Relaxed structures from a DFT study of N on O's site in amorphous In-Ga-Zn oxide (In:Ga:Zn = 5:1:6)

They can include metastable forms and reference structures, such as a clean host or a free molecule. Learned potentials proposed many of the starting structures, and made any amorphous part.

A periodic cell (Ga6In30NO89Zn36, charge -1), relaxed in HSE06:
162
Lattice="12.7285 0 0 0 12.7285 0 0 0 12.7285" pbc="T T T"
O 8.174 2.982 0.021
O 7.331 12.605 0.028
O 5.221 7.125 0.248
In 4.84 4.999 0.315
Ga 12.432 7.304 0.304
O 11.682 2.357 0.415
Zn 11.255 4.288 0.417
O 0.064 5.452 0.372
O 8.312 5.873 0.387
In 7.005 10.46 0.446
Zn 3.954 1.239 0.958
Zn 9.174 7.451 1.017
O 12.086 10.089 1.088
O 2.732 5.598 1.156
O 3.337 8.963 1.183
O 8.987 10.466 1.319
O 2.075 1.131 1.37
In 10.722 11.665 1.446
O 9.71 0.81 1.501
Zn 1.257 11.991 1.5
O 5.765 1.4 1.734
In 8.235 4.314 1.809
Zn 5.159 8.362 1.799
O 0.468 7.716 1.947
In 7.728 0.656 2.105
O 10.274 4.037 2.077
O 6.012 4.584 2.082
O 6.198 9.897 2.232
O 12.329 0.11 2.314
In 0.992 5.575 2.341
In 11.241 2.077 2.496
Zn 1.898 8.964 2.494
O 9.995 7.948 2.7
Zn 11.771 8.957 2.814
O 0.275 3.348 2.9
O 7.85 2.627 3.06
Zn 8.872 9.634 3.062
O 1.526 10.817 3.055
In 1.829 2.02 3.293
In 5.7 2.779 3.393
O 5.202 7.239 3.392
O 8.097 5.748 3.491
Ga 6.261 5.784 3.516
O 3.628 2.964 3.572
O 10.592 10.79 3.633
O 12.097 6.083 3.715
O 7.821 12.119 3.659
O 4.637 12.209 3.899
Zn 12.672 11.925 4.019
In 10.056 6.274 4.101
O 1.807 5.488 4.24
In 6.276 10.765 4.209
O 10.451 1.417 4.344
O 2.316 8.307 4.296
In 3.007 11.166 4.443
Zn 9.175 2.918 4.498
Zn 9.521 12.445 4.495
O 1.626 0.37 4.566
Ga 4.052 7.893 4.686
O 7.969 9.484 4.735
O 5.482 4.661 4.795
Zn 0.742 7.203 4.843
In 12.633 4.36 4.873
O 12.414 8.911 4.87
O 4.582 9.634 4.961
O 6.082 1.751 5.138
O 10.578 4.321 5.117
In 3.272 4.387 5.08
O 1.41 2.98 5.423
Zn 4.898 0.372 5.615
In 10.583 9.883 5.62
O 10.006 7.641 5.795
O 12.216 11.46 5.846
O 4.062 6.662 6.045
O 8.314 3.441 6.147
Ga 1.597 1.287 6.212
Zn 8.116 8.249 6.2
O 5.994 11.558 6.317
O 9.592 11.724 6.354
O 0.181 5.966 6.463
In 0.775 9.969 6.471
O 2.638 11.035 6.535
Ga 7.012 2.29 6.578
O 3.451 1.119 6.774
In 5.679 5.326 6.779
Zn 10.088 3.652 6.923
O 7.371 6.624 7.045
Zn 4.614 10.337 6.978
In 11.318 0.203 7.248
O 3.198 4.346 7.167
In 11.385 7.104 7.342
Zn 3.107 7.601 7.484
In 7.749 11.556 7.454
O 5.856 3.338 7.56
O 11.413 9.251 7.559
N 0.588 0.758 7.651
O 7.597 0.918 7.677
Zn 1.413 5.059 7.683
O 1.452 8.583 7.731
O 7.811 9.475 7.731
Zn 3.999 2.646 7.806
O 10.426 2.037 7.937
O 10.295 5.322 7.997
O 4.593 8.729 7.982
Zn 2.936 12.375 8.124
Zn 6.254 7.771 8.305
Zn 8.378 5.64 8.447
O 5.523 5.924 8.754
O 0.433 3.885 8.921
O 2.208 6.449 8.897
O 4.43 11.369 9.04
O 10.866 11.835 8.984
In 8.71 1.822 9.151
Ga 11.2 10.065 9.226
In 0.843 1.897 9.397
O 8.115 3.821 9.39
In 3.777 5.321 9.539
O 11.913 6.951 9.494
O 2.681 0.888 9.629
O 4.183 3.314 9.635
Zn 6.151 3.551 9.64
In 11.546 4.848 9.624
Zn 7.957 9.573 9.704
In 1.201 8.165 9.787
O 7.568 11.546 9.81
Zn 4.642 9.496 9.851
O 6.385 8.5 10.114
O 8.575 6.496 10.241
O 9.827 9.282 10.201
O 0.016 9.878 10.22
O 6.548 1.565 10.389
In 5.608 12.313 10.484
Zn 10.259 7.395 10.56
Zn 11.333 12.627 10.69
O 9.689 1.135 10.807
O 3.119 8.858 10.851
O 0.306 0.642 11.051
Zn 3.501 2.262 11.08
Zn 2.226 12.541 11.159
O 10.544 4.404 11.314
Zn 8.663 12.245 11.304
In 8.451 4.629 11.357
O 6.298 4.964 11.386
O 1.683 2.975 11.495
O 3.327 5.625 11.475
In 6.862 7.111 11.588
O 5.373 10.617 11.832
O 4.133 0.458 11.857
O 0.993 7.931 11.924
O 10.385 11.508 11.998
Zn 0.334 9.999 12.133
Zn 1.83 4.652 12.332
Zn 9.871 9.617 12.274
In 6.372 1.931 12.417
Zn 3.575 10.276 12.415
In 3.051 7.441 12.478
O 10.756 7.731 12.467
O 7.996 8.652 12.517
O 1.863 11.23 12.504
Zn 9.862 1.897 12.557
Zn 0.693 1.791 12.659
O 4.541 2.979 12.684
